Relaxed structures: monolayer SnSe on Cd(0001)

The learned potential PET-MAD placed the sheet on the contact. DFT then relaxed the sheet and the contact's outer planes.

The sheet on a slab of the contact (Cd60Se12Sn12), relaxed in r2SCAN+rVV10:
84
Lattice="0 9.0005 0 -12.4894 -4.5003 0 0 0 28.8526" pbc="T T F"
Cd -11.657 -3 7.193
Cd -9.159 -1.5 7.193
Cd -4.163 -1.5 7.193
Cd -11.657 0 7.193
Cd -6.661 0 7.193
Cd -1.665 0 7.193
Cd -9.159 1.5 7.193
Cd -4.163 1.5 7.193
Cd -11.657 3 7.193
Cd -6.661 3 7.193
Cd -1.665 3 7.193
Cd -9.159 4.5 7.193
Cd -4.163 4.5 7.193
Cd -6.661 6 7.193
Cd -1.665 6 7.193
Cd -9.992 -3 10.013
Cd -7.494 -1.5 10.013
Cd -9.992 0 10.013
Cd -4.996 0 10.013
Cd 0 0 10.013
Cd -7.494 1.5 10.013
Cd -2.498 1.5 10.013
Cd -9.992 3 10.013
Cd -4.996 3 10.013
Cd 0 3 10.013
Cd -7.494 4.5 10.013
Cd -2.498 4.5 10.013
Cd -4.996 6 10.013
Cd 0 6 10.013
Cd -2.498 7.5 10.013
Cd -11.657 -3 12.791
Cd -9.159 -1.5 12.791
Cd -4.163 -1.5 12.791
Cd -11.657 0 12.791
Cd -6.661 0 12.791
Cd -1.665 0 12.791
Cd -9.159 1.5 12.791
Cd -4.163 1.5 12.791
Cd -11.657 3 12.791
Cd -6.661 3 12.791
Cd -1.665 3 12.791
Cd -9.159 4.5 12.791
Cd -4.163 4.5 12.791
Cd -6.661 6 12.791
Cd -1.665 6 12.791
Cd -7.489 -1.511 15.512
Cd -9.989 -0.007 15.538
Cd -4.989 -0.005 15.545
Cd -0.006 2.991 15.579
Cd -12.478 4.498 15.611
Cd -7.492 4.497 15.587
Cd -2.502 4.495 15.604
Cd -2.483 7.491 15.6
Cd -9.986 -2.991 15.657
Cd -12.488 1.494 15.675
Cd -7.491 1.488 15.651
Cd -2.493 1.498 15.666
Cd -4.996 6.007 15.658
Cd -9.981 2.984 15.802
Cd -5.002 2.985 15.781
Sn -11.677 0.247 18.803
Sn -7.518 0.239 18.755
Sn -3.357 0.245 18.8
Sn -11.722 4.737 18.812
Sn -7.511 4.723 18.77
Sn -3.306 4.738 18.811
Se -9.596 -1.688 18.943
Se -5.441 -1.688 18.946
Se -9.623 2.841 18.97
Se -5.401 2.839 18.969
Se -1.237 2.811 19.008
Se -1.302 7.316 19.011
Se -11.675 -3.911 21.518
Se -11.672 0.599 21.516
Se -7.515 0.605 21.462
Se -3.359 0.597 21.511
Se -7.515 5.087 21.465
Se -3.354 5.091 21.518
Sn -9.59 -2.028 21.659
Sn -9.599 2.472 21.689
Sn -5.427 2.473 21.687
Sn -1.259 2.467 21.715
Sn -5.442 6.973 21.661
Sn -1.282 6.968 21.719

The sheet on a slab of the contact (Cd75Se12Sn12), relaxed in r2SCAN+rVV10:
99
Lattice="0 9.0005 0 -12.4894 -4.5003 0 0 0 31.7793" pbc="T T F"
Cd -9.992 -3 7.139
Cd -7.494 -1.5 7.139
Cd -9.992 0 7.139
Cd -4.996 0 7.139
Cd 0 0 7.139
Cd -7.494 1.5 7.139
Cd -2.498 1.5 7.139
Cd -9.992 3 7.139
Cd -4.996 3 7.139
Cd 0 3 7.139
Cd -7.494 4.5 7.139
Cd -2.498 4.5 7.139
Cd -4.996 6 7.139
Cd 0 6 7.139
Cd -2.498 7.5 7.139
Cd -11.657 -3 10.008
Cd -9.159 -1.5 10.008
Cd -4.163 -1.5 10.008
Cd -11.657 0 10.008
Cd -6.661 0 10.008
Cd -1.665 0 10.008
Cd -9.159 1.5 10.008
Cd -4.163 1.5 10.008
Cd -11.657 3 10.008
Cd -6.661 3 10.008
Cd -1.665 3 10.008
Cd -9.159 4.5 10.008
Cd -4.163 4.5 10.008
Cd -6.661 6 10.008
Cd -1.665 6 10.008
Cd -9.992 -3 12.843
Cd -7.494 -1.5 12.843
Cd -9.992 0 12.843
Cd -4.996 0 12.843
Cd 0 0 12.843
Cd -7.494 1.5 12.843
Cd -2.498 1.5 12.843
Cd -9.992 3 12.843
Cd -4.996 3 12.843
Cd 0 3 12.843
Cd -7.494 4.5 12.843
Cd -2.498 4.5 12.843
Cd -4.996 6 12.843
Cd 0 6 12.843
Cd -2.498 7.5 12.843
Cd -11.657 -3 15.694
Cd -9.159 -1.5 15.694
Cd -4.163 -1.5 15.694
Cd -11.657 0 15.694
Cd -6.661 0 15.694
Cd -1.665 0 15.694
Cd -9.159 1.5 15.694
Cd -4.163 1.5 15.694
Cd -11.657 3 15.694
Cd -6.661 3 15.694
Cd -1.665 3 15.694
Cd -9.159 4.5 15.694
Cd -4.163 4.5 15.694
Cd -6.661 6 15.694
Cd -1.665 6 15.694
Cd -9.985 2.987 18.462
Cd -12.486 4.491 18.486
Cd -7.484 4.492 18.494
Cd -2.505 7.49 18.532
Cd -9.987 -3.019 18.63
Cd -9.987 -0.004 18.569
Cd -4.998 -0.007 18.593
Cd -12.483 1.506 18.594
Cd -7.491 1.504 18.594
Cd -2.493 1.489 18.64
Cd -4.976 2.989 18.551
Cd -2.484 4.496 18.601
Cd -4.989 5.993 18.628
Cd -12.475 -1.519 18.739
Cd -7.498 -1.518 18.723
Sn -9.998 0.188 21.713
Sn -1.676 0.22 21.745
Sn -10.003 4.707 21.694
Sn -5.839 4.718 21.741
Sn -5.787 0.205 21.756
Sn -1.722 4.703 21.757
Se -12.111 -1.676 21.931
Se -7.885 -1.678 21.93
Se -12.083 2.796 21.899
Se -7.924 2.797 21.902
Se -3.788 2.797 21.985
Se -3.722 7.293 21.981
Se -10 0.574 24.405
Se -10.001 5.09 24.4
Se -5.841 0.576 24.463
Se -1.667 0.583 24.46
Se -5.846 5.082 24.456
Se -1.67 5.075 24.462
Sn -12.075 2.454 24.62
Sn -7.927 2.454 24.623
Sn -12.084 -2.049 24.656
Sn -7.914 -2.049 24.654
Sn -3.767 2.444 24.695
Sn -3.745 6.944 24.691
